Relaxed structures: F-43m GaN(100) on P4/nmm AgLaOS(001)

8 cells of GaN(100) on 5 of AgLaOS(001), with [001] along [120]; the film is strained by +0.8% and +0.8% in the plane and −0.7% along its normal. The learned potential PET-MAD placed the film on the substrate, for up to three pairs of terminations. DFT then relaxed up to 6 Å on each side of the interface, with the rest of the substrate held and the rest of the film rigid, and the same atoms of each slab alone.

The interface (20 Ag, 72 Ga, 20 La, 72 N, 20 O and 20 S atoms), relaxed in r2SCAN+rVV10:
224
Lattice="4.0521 8.1043 0 -8.1043 4.0521 0 0 0 51.2" pbc="T T F"
Ag -4.05 4.048 6.844
Ag 0.002 4.048 6.844
Ag -4.05 8.1 6.844
Ag 0.002 8.1 6.844
Ag -4.05 12.152 6.844
S -0.01 2.021 8.048
S -4.062 6.073 8.048
S -0.01 6.073 8.048
S -4.062 10.125 8.048
S -0.01 10.125 8.048
La -6.08 4.052 9.697
La -2.028 4.052 9.697
La 2.024 4.052 9.697
La -2.028 8.104 9.697
La 2.024 8.104 9.697
O -2.027 2.026 10.913
O -4.053 4.051 10.887
O -0.001 4.051 10.887
O -6.079 6.078 10.913
O -2.027 6.078 10.913
O 2.025 6.078 10.913
O -4.053 8.103 10.887
O -0.001 8.103 10.887
O 4.051 8.103 10.887
O -2.027 10.13 10.913
La -4.052 2.026 12.143
La 0 2.026 12.143
La -4.052 6.078 12.143
La 0 6.078 12.143
La -4.052 10.13 12.143
S -6.078 4.052 13.678
S -2.026 4.052 13.678
S 2.026 4.052 13.678
S -2.026 8.104 13.678
S 2.026 8.104 13.678
Ag 0 0 15.416
Ag -2.026 2.026 15.416
Ag -4.052 4.052 15.416
Ag 0 4.052 15.416
Ag -6.078 6.078 15.416
Ag -2.026 6.078 15.416
Ag 2.026 6.078 15.416
Ag -4.052 8.104 15.416
Ag 0 8.104 15.416
Ag -2.026 10.13 15.416
S -4.052 2.026 17.154
S 0 2.026 17.154
S -4.052 6.078 17.154
S 0 6.078 17.154
S -4.052 10.13 17.154
La -6.078 4.052 18.689
La -2.026 4.052 18.689
La 2.026 4.052 18.689
La -2.026 8.104 18.689
La 2.026 8.104 18.689
O -2.035 2.017 19.904
O -0.029 4.052 19.874
O -6.066 6.054 19.869
O 2.014 6.091 19.88
O -4.026 8.117 19.881
O -4.045 4.059 19.958
O -2.015 6.087 19.985
O -0.002 8.098 19.967
O -2.025 10.147 19.953
O -4.052 12.144 19.961
La -0.009 2.037 21.105
La -4.044 2.024 21.171
La 0.029 6.047 21.179
La -4.068 6.108 21.157
La -4.086 10.104 21.163
S 2.024 4.053 22.325
S 2.002 7.951 22.804
S -1.965 3.766 22.855
S -2.067 8.537 22.96
S -5.697 4.4 23.077
Ag 1.074 2.535 24.01
Ag -0.034 0.021 24.314
Ag -1.579 6.582 24.447
Ag -3.573 2.493 24.466
Ag -5.424 8.759 24.556
Ga -1.079 3.497 24.981
Ga 1.386 7.546 24.982
Ga -2.694 9.415 25.046
Ga -4.859 5.282 25.087
N -0.274 2.008 25.85
N -3.217 10.96 25.945
N -1.243 5.027 25.982
N 1.811 6.06 26.006
N -5.257 6.872 25.956
N 0.757 8.976 25.968
N -4.228 3.92 26.101
N -2.276 7.992 26.123
Ga -1.766 1.408 27.052
Ga -5.787 3.405 27.11
Ga 0.298 5.475 27.067
Ga -6.84 6.48 27.057
Ga -3.785 7.461 27.126
Ga -0.731 8.487 27.125
Ga -4.75 10.528 27.097
Ga -2.741 4.499 27.151
N -2.226 2.925 28.196
N 0.798 3.944 28.179
N -6.334 4.955 28.183
N -0.209 6.968 28.225
N 2.841 8.018 28.183
N -4.303 9.003 28.22
N -1.225 10.019 28.238
N -3.262 5.978 28.268
Ga -3.755 2.428 29.322
Ga -0.716 3.433 29.313
Ga -7.823 4.457 29.324
Ga -4.804 5.459 29.32
Ga -1.728 6.48 29.34
Ga 1.312 7.492 29.309
Ga -5.806 8.503 29.324
Ga -2.762 9.508 29.32
N -0.219 1.921 30.435
N -4.275 3.945 30.43
N -1.227 4.946 30.432
N 1.805 5.975 30.431
N -5.294 6.982 30.432
N -2.247 8 30.44
N 0.8 9.007 30.428
N -3.263 11.036 30.428
Ga -1.74 1.412 31.543
Ga -5.793 3.438 31.543
Ga -2.753 4.451 31.543
Ga 0.286 5.464 31.543
Ga -6.806 6.477 31.543
Ga -3.766 7.49 31.543
Ga -0.727 8.503 31.543
Ga -4.779 10.529 31.543
N -2.247 2.931 32.659
N 0.792 3.944 32.659
N -6.299 4.957 32.659
N -3.26 5.97 32.659
N -0.221 6.983 32.659
N 2.818 7.997 32.659
N -4.273 9.009 32.659
N -1.234 10.023 32.659
Ga -3.766 2.425 33.775
Ga -0.727 3.438 33.775
Ga -7.819 4.451 33.775
Ga -4.779 5.464 33.775
Ga -1.74 6.477 33.775
Ga 1.299 7.49 33.775
Ga -5.793 8.503 33.775
Ga -2.753 9.516 33.775
N -0.221 1.918 34.891
N -4.273 3.944 34.891
N -1.234 4.957 34.891
N 1.805 5.97 34.891
N -5.286 6.983 34.891
N -2.247 7.997 34.891
N 0.792 9.009 34.891
N -3.26 11.036 34.891
Ga -1.74 1.412 36.007
Ga -5.793 3.438 36.007
Ga -2.753 4.451 36.007
Ga 0.286 5.464 36.007
Ga -6.806 6.477 36.007
Ga -3.766 7.49 36.007
Ga -0.727 8.503 36.007
Ga -4.779 10.529 36.007
N -2.247 2.931 37.122
N 0.792 3.944 37.122
N -6.299 4.957 37.122
N -3.26 5.97 37.122
N -0.221 6.983 37.122
N 2.818 7.997 37.122
N -4.273 9.009 37.122
N -1.234 10.023 37.122
Ga -3.766 2.425 38.238
Ga -0.727 3.438 38.238
Ga -7.819 4.451 38.238
Ga -4.779 5.464 38.238
Ga -1.74 6.477 38.238
Ga 1.299 7.49 38.238
Ga -5.793 8.503 38.238
Ga -2.753 9.516 38.238
N -0.221 1.918 39.354
N -4.273 3.944 39.354
N -1.234 4.957 39.354
N 1.805 5.97 39.354
N -5.286 6.983 39.354
N -2.247 7.997 39.354
N 0.792 9.009 39.354
N -3.26 11.036 39.354
Ga -1.741 1.412 40.463
Ga -5.793 3.438 40.463
Ga -2.754 4.451 40.462
Ga 0.285 5.465 40.463
Ga -6.806 6.477 40.462
Ga -3.767 7.491 40.463
Ga -0.728 8.503 40.462
Ga -4.78 10.529 40.462
N -2.25 2.935 41.576
N 0.793 3.939 41.574
N -6.302 4.961 41.576
N -3.259 5.965 41.574
N -0.224 6.987 41.576
N 2.819 7.991 41.574
N -4.276 9.013 41.576
N -1.233 10.017 41.574
Ga -3.77 2.424 42.695
Ga -0.727 3.436 42.694
Ga -7.822 4.45 42.695
Ga -4.779 5.463 42.694
Ga -1.744 6.476 42.695
Ga 1.299 7.489 42.694
Ga -5.796 8.502 42.695
Ga -2.753 9.515 42.694
N -0.155 1.939 43.816
N -4.207 3.965 43.816
N -1.301 4.933 43.811
N 1.871 5.991 43.816
N -5.353 6.96 43.811
N -2.181 8.017 43.816
N 0.725 8.986 43.811
N -3.327 11.012 43.811
Ga -1.742 1.412 44.367
Ga -5.794 3.438 44.367
Ga 0.284 5.464 44.367
Ga -3.768 7.49 44.367

The strained slab of F-43m GaN(100) alone (72 Ga and 72 N atoms), relaxed in r2SCAN+rVV10:
144
Lattice="4.0521 8.1043 0 -8.1043 4.0521 0 0 0 32" pbc="T T F"
Ga -0.731 3.435 6.506
Ga -4.782 5.461 6.506
Ga 1.296 7.487 6.506
Ga -2.756 9.513 6.506
N -0.2 1.844 7.073
N -4.252 3.87 7.073
N -1.261 5.026 7.073
N 1.826 5.896 7.073
N -5.313 7.053 7.073
N -2.226 7.922 7.073
N 0.765 9.078 7.073
N -3.287 11.104 7.072
Ga -1.744 1.409 8.195
Ga -5.796 3.435 8.195
Ga -2.757 4.448 8.195
Ga 0.282 5.461 8.195
Ga -6.809 6.474 8.195
Ga -3.77 7.487 8.195
Ga -0.73 8.5 8.195
Ga -4.782 10.526 8.195
N -2.257 2.926 9.321
N 0.795 3.944 9.321
N -6.309 4.953 9.321
N -3.257 5.97 9.321
N -0.23 6.978 9.321
N 2.821 7.995 9.321
N -4.282 9.005 9.322
N -1.23 10.022 9.32
Ga -3.77 2.422 10.431
Ga -0.731 3.435 10.428
Ga -7.822 4.448 10.431
Ga -4.782 5.461 10.428
Ga -1.744 6.474 10.431
Ga 1.296 7.487 10.428
Ga -5.796 8.5 10.431
Ga -2.756 9.514 10.428
N -0.224 1.917 11.541
N -4.277 3.943 11.541
N -1.236 4.954 11.541
N 1.802 5.969 11.541
N -5.289 6.979 11.541
N -2.25 7.995 11.541
N 0.79 9.006 11.541
N -3.263 11.032 11.541
Ga -1.743 1.409 12.65
Ga -5.795 3.435 12.65
Ga -2.756 4.448 12.65
Ga 0.283 5.461 12.65
Ga -6.809 6.474 12.65
Ga -3.769 7.487 12.65
Ga -0.73 8.5 12.65
Ga -4.782 10.527 12.65
N -2.25 2.929 13.766
N 0.789 3.942 13.766
N -6.302 4.955 13.766
N -3.263 5.968 13.766
N -0.224 6.981 13.766
N 2.815 7.994 13.766
N -4.276 9.007 13.766
N -1.237 10.02 13.766
Ga -3.769 2.422 14.882
Ga -0.73 3.435 14.882
Ga -7.822 4.448 14.882
Ga -4.782 5.461 14.882
Ga -1.743 6.474 14.882
Ga 1.296 7.487 14.882
Ga -5.795 8.5 14.882
Ga -2.756 9.513 14.882
N -0.224 1.916 15.998
N -4.276 3.942 15.998
N -1.237 4.955 15.998
N 1.802 5.968 15.998
N -5.289 6.981 15.998
N -2.25 7.994 15.998
N 0.789 9.007 15.998
N -3.263 11.033 15.998
Ga -1.743 1.409 17.113
Ga -5.795 3.435 17.113
Ga -2.756 4.448 17.113
Ga 0.283 5.461 17.113
Ga -6.809 6.474 17.113
Ga -3.769 7.487 17.113
Ga -0.73 8.5 17.113
Ga -4.782 10.527 17.113
N -2.25 2.929 18.229
N 0.789 3.942 18.229
N -6.302 4.955 18.229
N -3.263 5.968 18.229
N -0.224 6.981 18.229
N 2.815 7.994 18.229
N -4.276 9.007 18.229
N -1.237 10.02 18.229
Ga -3.769 2.422 19.345
Ga -0.73 3.435 19.345
Ga -7.822 4.448 19.345
Ga -4.782 5.461 19.345
Ga -1.743 6.474 19.345
Ga 1.296 7.487 19.345
Ga -5.795 8.5 19.345
Ga -2.756 9.513 19.345
N -0.224 1.916 20.461
N -4.276 3.942 20.461
N -1.237 4.955 20.461
N 1.802 5.968 20.461
N -5.289 6.981 20.461
N -2.25 7.994 20.461
N 0.789 9.007 20.461
N -3.263 11.033 20.461
Ga -1.744 1.41 21.57
Ga -5.796 3.436 21.57
Ga -2.757 4.448 21.569
Ga 0.282 5.462 21.57
Ga -6.809 6.474 21.569
Ga -3.77 7.488 21.57
Ga -0.731 8.5 21.569
Ga -4.783 10.526 21.569
N -2.253 2.932 22.683
N 0.79 3.937 22.681
N -6.305 4.958 22.683
N -3.262 5.963 22.681
N -0.227 6.984 22.683
N 2.816 7.989 22.681
N -4.279 9.011 22.683
N -1.236 10.015 22.681
Ga -3.773 2.421 23.802
Ga -0.73 3.434 23.801
Ga -7.825 4.447 23.802
Ga -4.782 5.46 23.801
Ga -1.747 6.474 23.802
Ga 1.296 7.486 23.801
Ga -5.799 8.5 23.802
Ga -2.756 9.512 23.801
N -0.158 1.936 24.923
N -4.21 3.962 24.923
N -1.304 4.931 24.918
N 1.868 5.989 24.923
N -5.356 6.957 24.918
N -2.184 8.015 24.923
N 0.722 8.983 24.918
N -3.33 11.009 24.918
Ga -1.745 1.409 25.474
Ga -5.797 3.435 25.474
Ga 0.281 5.461 25.474
Ga -3.771 7.487 25.474

The interface (20 Ag, 72 Ga, 20 La, 72 N, 20 O and 20 S atoms), relaxed in r2SCAN+rVV10:
224
Lattice="4.0521 8.1043 0 -8.1043 4.0521 0 0 0 51.84" pbc="T T F"
Ag -4.05 4.048 6.527
Ag 0.002 4.048 6.527
Ag -4.05 8.1 6.527
Ag 0.002 8.1 6.527
Ag -4.05 12.152 6.527
S -0.01 2.021 7.73
S -4.062 6.073 7.73
S -0.01 6.073 7.73
S -4.062 10.125 7.73
S -0.01 10.125 7.73
La -6.08 4.052 9.38
La -2.028 4.052 9.38
La 2.024 4.052 9.38
La -2.028 8.104 9.38
La 2.024 8.104 9.38
O -2.027 2.026 10.596
O -4.053 4.051 10.57
O -0.001 4.051 10.57
O -6.079 6.078 10.596
O -2.027 6.078 10.596
O 2.025 6.078 10.596
O -4.053 8.103 10.57
O -0.001 8.103 10.57
O 4.051 8.103 10.57
O -2.027 10.13 10.596
La -4.052 2.026 11.825
La 0 2.026 11.825
La -4.052 6.078 11.825
La 0 6.078 11.825
La -4.052 10.13 11.825
S -6.078 4.052 13.361
S -2.026 4.052 13.361
S 2.026 4.052 13.361
S -2.026 8.104 13.361
S 2.026 8.104 13.361
Ag 0 0 15.099
Ag -2.026 2.026 15.099
Ag -4.052 4.052 15.099
Ag 0 4.052 15.099
Ag -6.078 6.078 15.099
Ag -2.026 6.078 15.099
Ag 2.026 6.078 15.099
Ag -4.052 8.104 15.099
Ag 0 8.104 15.099
Ag -2.026 10.13 15.099
S -4.052 2.026 16.837
S 0 2.026 16.837
S -4.052 6.078 16.837
S 0 6.078 16.837
S -4.052 10.13 16.837
La -6.078 4.052 18.372
La -2.026 4.052 18.372
La 2.026 4.052 18.372
La -2.026 8.104 18.372
La 2.026 8.104 18.372
O -0.013 4.063 19.533
O -2.039 6.062 19.544
O 0.035 8.1 19.544
O -2.032 2.034 19.585
O -6.071 6.061 19.62
O 2.043 6.083 19.622
O -4.071 8.111 19.569
O -2.046 10.143 19.642
O -4.09 4.047 19.687
O -4.026 12.139 19.707
La -0.006 2.111 20.839
La 0.002 6.044 20.846
La -4.021 6.13 20.843
La 0.011 10.062 20.793
La -4.1 10.047 20.87
S -2.014 7.944 22.085
S 1.851 3.98 22.362
S -1.997 4.106 22.406
S 2.101 8.386 22.418
Ag -2.368 2.103 24.002
Ag -1.329 5.803 24.005
Ag -1.111 9.077 23.993
Ag 0.491 3.756 24.516
Ag 2.335 7.594 24.682
S -2.106 11.025 25.008
N 0.903 1.814 25.374
N -2.919 3.557 25.426
N -0.886 7.319 25.435
N -5.188 9.779 25.442
Ga -4.4 3.052 26.424
Ga -3.621 10.105 26.42
Ga -0.43 1.019 26.473
Ga -1.481 3.966 26.484
Ga 0.529 7.972 26.498
Ga 1.641 5.041 26.565
Ga -5.846 5.938 26.611
Ga -2.21 7.109 26.674
N -5.018 4.542 27.623
N -3.015 8.58 27.582
N 0.038 9.554 27.576
N -4.016 11.639 27.639
N -0.982 2.477 27.672
N -1.973 5.497 27.667
N 1.038 6.51 27.706
N -6.018 7.547 27.669
Ga -2.516 1.97 28.727
Ga -6.553 3.998 28.744
Ga -3.515 5.022 28.749
Ga 2.586 7.058 28.749
Ga -1.466 9.094 28.721
Ga 0.527 2.984 28.774
Ga -0.46 6.019 28.802
Ga -4.498 8.057 28.754
N -1.984 10.587 29.849
N -3.018 3.494 29.855
N 0.037 4.497 29.888
N -7.045 5.519 29.874
N -4.004 6.542 29.868
N -0.989 7.567 29.861
N 2.054 8.567 29.866
N -5.012 9.577 29.862
Ga -0.473 0.963 30.971
Ga -4.522 2.989 30.975
Ga -1.498 3.993 30.976
Ga 1.57 5.017 30.976
Ga -5.53 6.03 30.975
Ga -2.492 7.046 30.979
Ga 0.542 8.057 30.971
Ga -3.503 10.081 30.974
N -0.978 2.482 32.085
N -5.03 4.508 32.085
N -1.991 5.521 32.085
N 1.048 6.534 32.085
N -6.043 7.547 32.085
N -3.004 8.56 32.085
N 0.035 9.573 32.085
N -4.017 11.599 32.085
Ga -2.497 1.975 33.201
Ga 0.542 2.988 33.201
Ga -6.549 4.001 33.201
Ga -3.51 5.014 33.201
Ga -0.471 6.027 33.201
Ga 2.568 7.04 33.201
Ga -4.523 8.053 33.201
Ga -1.484 9.066 33.201
N -3.004 3.495 34.317
N 0.035 4.508 34.317
N -7.056 5.521 34.317
N -4.017 6.534 34.317
N -0.978 7.547 34.317
N 2.062 8.56 34.317
N -5.03 9.573 34.317
N -1.991 10.586 34.317
Ga -0.471 0.962 35.433
Ga -4.523 2.988 35.433
Ga -1.484 4.001 35.433
Ga 1.555 5.014 35.433
Ga -5.536 6.027 35.433
Ga -2.497 7.04 35.433
Ga 0.542 8.053 35.433
Ga -3.51 10.079 35.433
N -0.978 2.482 36.549
N -5.03 4.508 36.549
N -1.991 5.521 36.549
N 1.048 6.534 36.549
N -6.043 7.547 36.549
N -3.004 8.56 36.549
N 0.035 9.573 36.549
N -4.017 11.599 36.549
Ga -2.497 1.975 37.665
Ga 0.542 2.988 37.665
Ga -6.549 4.001 37.665
Ga -3.51 5.014 37.665
Ga -0.471 6.027 37.665
Ga 2.568 7.04 37.665
Ga -4.523 8.053 37.665
Ga -1.484 9.066 37.665
N -3.004 3.495 38.781
N 0.035 4.508 38.781
N -7.056 5.521 38.781
N -4.017 6.534 38.781
N -0.978 7.547 38.781
N 2.062 8.56 38.781
N -5.03 9.573 38.781
N -1.991 10.586 38.781
Ga -0.471 0.962 39.897
Ga -4.523 2.988 39.897
Ga -1.484 4.001 39.897
Ga 1.555 5.014 39.897
Ga -5.536 6.027 39.897
Ga -2.497 7.04 39.897
Ga 0.542 8.053 39.897
Ga -3.51 10.079 39.897
N -0.981 2.48 41.008
N -5.033 4.506 41.008
N -1.99 5.52 41.024
N 1.045 6.532 41.008
N -6.042 7.546 41.024
N -3.007 8.558 41.008
N 0.036 9.572 41.024
N -4.016 11.598 41.024
Ga -2.481 1.979 42.122
Ga 0.524 2.978 42.114
Ga -6.533 4.005 42.122
Ga -3.528 5.004 42.114
Ga -0.455 6.031 42.122
Ga 2.55 7.03 42.114
Ga -4.507 8.057 42.122
Ga -1.502 9.056 42.114
N -3.007 3.495 43.246
N 0.035 4.498 43.244
N -7.059 5.521 43.246
N -4.017 6.524 43.244
N -0.981 7.547 43.246
N 2.061 8.55 43.244
N -5.033 9.573 43.246
N -1.991 10.576 43.244
Ga -0.393 0.699 44.336
Ga -4.445 2.725 44.336
Ga -1.577 4.253 44.339
Ga 1.633 4.751 44.336
Ga -5.629 6.279 44.339
Ga -2.419 6.777 44.336
Ga 0.449 8.305 44.339
Ga -3.603 10.331 44.339
N -1.921 5.543 45.547
N -5.973 7.569 45.547
N 0.105 9.595 45.547
N -3.947 11.621 45.547

The strained slab of F-43m GaN(100) alone (72 Ga and 72 N atoms), relaxed in r2SCAN+rVV10:
144
Lattice="4.0521 8.1043 0 -8.1043 4.0521 0 0 0 33.6" pbc="T T F"
N -3.22 3.462 6.691
N -7.271 5.484 6.69
N -1.191 7.508 6.69
N -5.246 9.539 6.691
Ga -0.387 0.899 7.891
Ga -4.439 2.926 7.891
Ga -1.922 3.765 7.892
Ga 1.638 4.951 7.891
Ga -5.975 5.79 7.892
Ga -2.413 6.977 7.891
Ga 0.104 7.816 7.892
Ga -3.949 9.843 7.892
N -1.165 2.334 8.996
N -5.217 4.36 8.998
N -2.161 5.379 8.998
N 0.862 6.386 8.998
N -6.213 7.405 8.997
N -3.19 8.412 8.997
N -0.135 9.431 8.996
N -4.187 11.457 8.997
Ga -2.672 1.819 10.117
Ga 0.357 2.861 10.103
Ga -6.725 3.845 10.117
Ga -3.695 4.886 10.104
Ga -0.646 5.871 10.117
Ga 2.384 6.913 10.104
Ga -4.698 7.897 10.117
Ga -1.668 8.938 10.104
N -3.185 3.356 11.221
N -0.143 4.363 11.23
N -7.237 5.382 11.221
N -4.196 6.389 11.23
N -1.158 7.408 11.221
N 1.883 8.415 11.23
N -5.21 9.434 11.221
N -2.17 10.441 11.23
Ga -0.646 0.823 12.333
Ga -4.698 2.848 12.333
Ga -1.669 3.858 12.333
Ga 1.381 4.875 12.333
Ga -5.721 5.884 12.333
Ga -2.672 6.901 12.333
Ga 0.357 7.91 12.333
Ga -3.695 9.936 12.333
N -1.158 2.341 13.445
N -5.21 4.367 13.445
N -2.171 5.38 13.445
N 0.868 6.393 13.445
N -6.223 7.406 13.445
N -3.184 8.419 13.445
N -0.145 9.432 13.445
N -4.197 11.458 13.445
Ga -2.677 1.834 14.561
Ga 0.362 2.847 14.561
Ga -6.729 3.86 14.561
Ga -3.69 4.873 14.561
Ga -0.651 5.886 14.561
Ga 2.388 6.899 14.561
Ga -4.703 7.912 14.561
Ga -1.664 8.925 14.561
N -3.184 3.353 15.677
N -0.145 4.367 15.677
N -7.236 5.38 15.677
N -4.197 6.393 15.677
N -1.158 7.406 15.677
N 1.882 8.419 15.677
N -5.21 9.432 15.677
N -2.171 10.445 15.677
Ga -0.651 0.821 16.793
Ga -4.703 2.847 16.793
Ga -1.664 3.86 16.793
Ga 1.375 4.873 16.793
Ga -5.716 5.886 16.793
Ga -2.677 6.899 16.793
Ga 0.362 7.912 16.793
Ga -3.69 9.938 16.793
N -1.158 2.341 17.909
N -5.21 4.367 17.909
N -2.171 5.38 17.909
N 0.868 6.393 17.909
N -6.223 7.406 17.909
N -3.184 8.419 17.909
N -0.145 9.432 17.909
N -4.197 11.458 17.909
Ga -2.677 1.834 19.024
Ga 0.362 2.847 19.024
Ga -6.729 3.86 19.024
Ga -3.69 4.873 19.024
Ga -0.651 5.886 19.024
Ga 2.388 6.899 19.024
Ga -4.703 7.912 19.024
Ga -1.664 8.925 19.024
N -3.184 3.353 20.14
N -0.145 4.367 20.14
N -7.236 5.38 20.14
N -4.197 6.393 20.14
N -1.158 7.406 20.14
N 1.882 8.419 20.14
N -5.21 9.432 20.14
N -2.171 10.445 20.14
Ga -0.651 0.821 21.256
Ga -4.703 2.847 21.256
Ga -1.664 3.86 21.256
Ga 1.375 4.873 21.256
Ga -5.716 5.886 21.256
Ga -2.677 6.899 21.256
Ga 0.362 7.912 21.256
Ga -3.69 9.938 21.256
N -1.161 2.339 22.368
N -5.213 4.365 22.368
N -2.17 5.379 22.383
N 0.865 6.391 22.368
N -6.222 7.405 22.383
N -3.187 8.417 22.368
N -0.144 9.431 22.383
N -4.196 11.457 22.383
Ga -2.661 1.838 23.481
Ga 0.344 2.837 23.474
Ga -6.713 3.864 23.481
Ga -3.708 4.863 23.474
Ga -0.635 5.89 23.481
Ga 2.37 6.889 23.474
Ga -4.687 7.916 23.481
Ga -1.682 8.915 23.474
N -3.187 3.354 24.605
N -0.145 4.357 24.604
N -7.239 5.38 24.605
N -4.197 6.383 24.604
N -1.161 7.406 24.605
N 1.881 8.409 24.604
N -5.213 9.432 24.605
N -2.171 10.435 24.604
Ga -0.573 0.558 25.696
Ga -4.625 2.584 25.696
Ga -1.757 4.112 25.699
Ga 1.453 4.61 25.696
Ga -5.809 6.138 25.699
Ga -2.599 6.636 25.696
Ga 0.269 8.164 25.699
Ga -3.783 10.19 25.699
N -2.101 5.402 26.907
N -6.153 7.428 26.907
N -0.075 9.454 26.907
N -4.127 11.48 26.907
